Relaxed structures: LaIrPdSb2

In LaIrPdSb2, one Sb atom in 12 (4-fold site) was replaced by P or Pb. All runs used one cell of 30 atoms, in which the atoms and the lattice relaxed.

LaIrPdSb2 (Cmme), relaxed in r2SCAN (VASP):
{"group": "Cmme", "cell": {"a": 6.553, "b": 6.563, "c": 10.423}, "sites": [["Ir", "4g", 0, 0.25, 0.3835], ["La", "4g", 0, 0.25, 0.7517], ["Pd", "4a", 0.25, 0, 0], ["Sb", "4b", 0.25, 0, 0.5], ["Sb", "4g", 0, 0.25, 0.1339]]}

LaIrPdSb2 (Cmme), relaxed in PBEsol (VASP):
{"group": "Cmme", "cell": {"a": 6.491, "b": 6.502, "c": 10.353}, "sites": [["Ir", "4g", 0, 0.25, 0.3814], ["La", "4g", 0, 0.25, 0.752], ["Pd", "4a", 0.25, 0, 0], ["Sb", "4b", 0.25, 0, 0.5], ["Sb", "4g", 0, 0.25, 0.1325]]}

P substituting for Sb (4-fold site) in LaIrPdSb2 (Cmme), 1 in 12, relaxed in r2SCAN (VASP):
{"group": "C222", "cell": {"a": 6.521, "b": 19.606, "c": 10.325}, "sites": [["Ir", "4k", 0.25, 0.25, 0.6156], ["Ir", "8l", 0.2319, 0.0774, 0.3908], ["La", "4k", 0.25, 0.25, 0.2494], ["La", "8l", 0.2432, 0.0812, 0.7456], ["P", "2d", 0, 0, 0.5], ["Pd", "2a", 0, 0, 0], ["Pd", "2b", 0, 0.5, 0], ["Pd", "4g", 0, 0.1656, 0], ["Pd", "4g", 0, 0.3339, 0], ["Sb", "2c", 0, 0.5, 0.5], ["Sb", "4h", 0, 0.1675, 0.5], ["Sb", "4h", 0, 0.3368, 0.5], ["Sb", "4k", 0.25, 0.25, 0.8668], ["Sb", "8l", 0.2487, 0.4166, 0.1372]]}

P substituting for Sb (4-fold site) in LaIrPdSb2 (Cmme), 1 in 12, relaxed in PBEsol (VASP):
{"group": "C222", "cell": {"a": 6.462, "b": 19.447, "c": 10.245}, "sites": [["Ir", "4k", 0.25, 0.25, 0.6177], ["Ir", "8l", 0.2313, 0.0773, 0.3895], ["La", "4k", 0.25, 0.25, 0.2492], ["La", "8l", 0.2438, 0.0816, 0.746], ["P", "2d", 0, 0, 0.5], ["Pd", "2a", 0, 0, 0], ["Pd", "2b", 0, 0.5, 0], ["Pd", "4g", 0, 0.1652, 0], ["Pd", "4g", 0, 0.3343, 0], ["Sb", "2c", 0, 0.5, 0.5], ["Sb", "4h", 0, 0.1677, 0.5], ["Sb", "4h", 0, 0.3368, 0.5], ["Sb", "4k", 0.25, 0.25, 0.8687], ["Sb", "8l", 0.2488, 0.4169, 0.1364]]}

Pb substituting for Sb (4-fold site) in LaIrPdSb2 (Cmme), 1 in 12, relaxed in r2SCAN (VASP):
{"group": "C222", "cell": {"a": 6.554, "b": 19.705, "c": 10.466}, "sites": [["Ir", "4k", 0.25, 0.25, 0.6167], ["Ir", "8l", 0.2414, 0.4143, 0.3789], ["La", "4k", 0.25, 0.25, 0.2477], ["La", "8l", 0.2487, 0.4162, 0.7536], ["Pb", "2d", 0, 0, 0.5], ["Pd", "2a", 0, 0, 0], ["Pd", "2b", 0, 0.5, 0], ["Pd", "4g", 0, 0.1673, 0], ["Pd", "4g", 0, 0.3329, 0], ["Sb", "2c", 0, 0.5, 0.5], ["Sb", "4h", 0, 0.1655, 0.5], ["Sb", "4h", 0, 0.3319, 0.5], ["Sb", "4k", 0.25, 0.25, 0.8655], ["Sb", "8l", 0.2496, 0.0834, 0.1321]]}

Pb substituting for Sb (4-fold site) in LaIrPdSb2 (Cmme), 1 in 12, relaxed in PBEsol (VASP):
{"group": "C222", "cell": {"a": 6.487, "b": 19.509, "c": 10.406}, "sites": [["Ir", "4k", 0.25, 0.25, 0.6188], ["Ir", "8l", 0.2418, 0.4144, 0.3767], ["La", "4k", 0.25, 0.25, 0.2479], ["La", "8l", 0.2487, 0.4163, 0.7537], ["Pb", "2d", 0, 0, 0.5], ["Pd", "2a", 0, 0, 0], ["Pd", "2b", 0, 0.5, 0], ["Pd", "4g", 0, 0.1676, 0], ["Pd", "4g", 0, 0.3327, 0], ["Sb", "2c", 0, 0.5, 0.5], ["Sb", "4h", 0, 0.1654, 0.5], ["Sb", "4h", 0, 0.3321, 0.5], ["Sb", "4k", 0.25, 0.25, 0.8665], ["Sb", "8l", 0.2496, 0.0836, 0.1306]]}
